Relaxed surfaces of ZrGeSi (Cmcm)

Miller indices refer to the conventional cell with roughly a = 3.8 Å, b = 14.9 Å, c = 3.7 Å. A slab's termination, or an adsorbate's site, needn't be the most stable one. Unless it was free, the lattice is the bulk crystal's, which may come from another functional.

A (021) slab (10 Ge, 10 Si and 10 Zr atoms), relaxed in r2SCAN:
30
Lattice="3.7608 0 0 1.8804 8.3838 0 0 0 30.6721" pbc="T T F"
Si 3.761 5.903 7.58
Ge 3.761 2.076 7.706
Zr 1.88 7.68 8.603
Zr 1.88 4.195 8.822
Ge 1.88 1.367 9.312
Si 3.761 6.108 9.889
Si 3.761 3.897 10.792
Ge 3.761 0.493 11.142
Zr 1.88 6.043 11.879
Zr 1.88 2.44 12.173
Ge 3.761 8.044 12.803
Si 3.761 4.486 13.148
Si 3.761 2.322 14.17
Ge 1.88 7.222 14.506
Zr 1.88 4.414 15.183
Zr 1.88 0.808 15.489
Ge 3.761 6.385 16.166
Si 3.761 2.9 16.502
Si 3.761 0.737 17.524
Ge 1.88 5.563 17.869
Zr 1.88 2.782 18.499
Zr 3.761 7.563 18.794
Ge 3.761 4.73 19.53
Si 3.761 1.326 19.88
Si 1.88 7.498 20.783
Ge 1.88 3.856 21.36
Zr 1.88 1.027 21.85
Zr 3.761 5.927 22.069
Ge 3.761 3.146 22.966
Si 1.88 7.704 23.092

A (131) slab (10 Ge, 10 Si and 10 Zr atoms), relaxed in r2SCAN:
30
Lattice="5.2887 0 0 1.2773 8.4966 0 0 0 24.8126" pbc="T T F"
Si 3.369 6.289 7.376
Ge 0.719 1.146 7.593
Ge 3.399 1.131 7.607
Zr 4.63 3.74 7.767
Si 1.975 4.478 7.816
Zr 5.996 7.024 7.96
Si 6.018 5.099 9.84
Zr 2.057 2.531 9.921
Ge 2.029 8.451 9.994
Ge 4.673 8.453 10.002
Zr 3.347 5.838 10.196
Si 4.7 3.166 10.329
Si 3.378 3.927 12.19
Zr 4.738 1.267 12.275
Ge 2.05 7.186 12.398
Ge 4.696 7.195 12.414
Zr 0.73 4.617 12.537
Si 2.09 1.958 12.622
Si 0.768 2.718 14.483
Zr 2.121 0.046 14.616
Ge 2.073 5.928 14.81
Ge 4.717 5.93 14.819
Zr 3.411 3.353 14.892
Si 4.739 0.785 14.973
Zr 6.039 7.357 16.853
Si 3.493 1.406 16.996
Zr 0.838 2.144 17.045
Ge 4.75 4.738 17.219
Ge 2.069 4.754 17.206
Si 3.376 8.092 17.436

A (010) slab (4 Ge, 4 Si and 4 Zr atoms), relaxed in r2SCAN with the first 4 atoms held:
12
Lattice="3.7185 0 0 0 3.7608 0 0 0 27.8242" pbc="T T F"
Ge 0.93 0 12.81
Ge 2.789 1.88 12.799
Zr 0.93 1.88 15.014
Si 2.789 0 15.801
Zr 0.93 0 7.721
Si 2.789 1.88 7.998
Si 0.93 1.88 9.739
Zr 2.789 0 10.609
Si 0.93 0 17.393
Zr 2.789 1.88 18.006
Ge 2.789 0 20.206
Ge 0.93 1.88 20.577

A (001) slab (8 Ge, 8 Si and 8 Zr atoms), relaxed in r2SCAN:
24
Lattice="3.7608 0 0 1.8804 7.514 0 0 0 28.0147" pbc="T T F"
Si 1.88 0.505 7.446
Ge 3.761 3.797 7.448
Zr 1.88 6.006 7.632
Ge 1.88 3.725 9.216
Zr 3.761 1.509 9.299
Si 3.761 6.733 9.41
Si 1.88 0.775 11.21
Ge 3.761 3.745 11.185
Zr 1.88 5.955 11.239
Zr 3.761 1.541 13.076
Ge 1.88 3.744 13.051
Si 3.761 6.763 13.076
Si 1.88 0.751 14.939
Zr 1.88 5.973 14.939
Ge 3.761 3.77 14.963
Zr 3.761 1.559 16.776
Ge 1.88 3.769 16.83
Si 3.761 6.739 16.805
Si 1.88 0.781 18.605
Zr 1.88 6.005 18.716
Ge 3.761 3.789 18.798
Zr 3.761 1.508 20.382
Ge 1.88 3.717 20.567
Si 3.761 7.009 20.569

A (130) slab (10 Ge, 10 Si and 10 Zr atoms), relaxed in r2SCAN:
30
Lattice="3.7185 0 0 0 9.3959 0 0 0 28.5407" pbc="T T F"
Ge 0.93 0.548 7.373
Si 0.93 6.169 7.667
Zr 0.93 3.319 7.914
Si 2.789 5.137 8.676
Zr 2.789 8.031 8.818
Ge 2.789 1.456 8.914
Ge 0.93 2.65 10.547
Zr 0.93 5.564 10.706
Si 0.93 8.562 10.739
Si 2.789 7.34 11.667
Zr 2.789 0.89 11.864
Ge 2.789 3.771 12.024
Ge 0.93 4.902 13.522
Zr 0.93 7.79 13.668
Si 0.93 1.379 13.822
Si 2.789 0.15 14.718
Zr 2.789 3.135 14.873
Ge 2.789 6.023 15.018
Ge 0.93 7.154 16.517
Zr 0.93 0.639 16.677
Si 0.93 3.585 16.874
Si 2.789 2.363 17.801
Zr 2.789 5.361 17.835
Ge 2.789 8.275 17.993
Ge 0.93 0.073 19.627
Zr 0.93 2.894 19.723
Si 0.93 5.788 19.865
Zr 2.789 7.606 20.626
Si 2.789 4.756 20.873
Ge 2.789 0.981 21.168

A (041) slab (10 Ge, 10 Si and 10 Zr atoms), relaxed in r2SCAN:
30
Lattice="3.7608 0 0 1.8804 10.5721 0 0 0 27.9633" pbc="T T F"
Si 3.761 4.371 7.651
Ge 3.761 10.303 8.136
Zr 1.88 2.469 8.391
Ge 1.88 8.743 9.08
Zr 1.88 5.781 9.184
Si 3.761 3.899 9.946
Si 3.761 1.449 10.023
Ge 3.761 7.445 10.614
Zr 3.761 10.253 10.976
Zr 1.88 3.178 11.782
Ge 1.88 6.099 11.976
Si 3.761 1.294 12.479
Si 1.88 9.461 12.782
Ge 3.761 4.763 13.319
Zr 3.761 7.624 13.592
Zr 1.88 0.55 14.371
Ge 1.88 3.411 14.644
Si 1.88 9.286 15.181
Si 1.88 6.88 15.485
Ge 3.761 2.076 15.988
Zr 3.761 4.997 16.182
Zr 3.761 8.494 16.988
Ge 1.881 0.729 17.35
Si 1.881 6.726 17.94
Si 1.881 4.275 18.018
Zr 3.761 2.393 18.779
Ge 1.881 10.004 18.883
Zr 3.761 5.706 19.573
Ge 3.76 8.443 19.828
Si 1.881 3.803 20.312
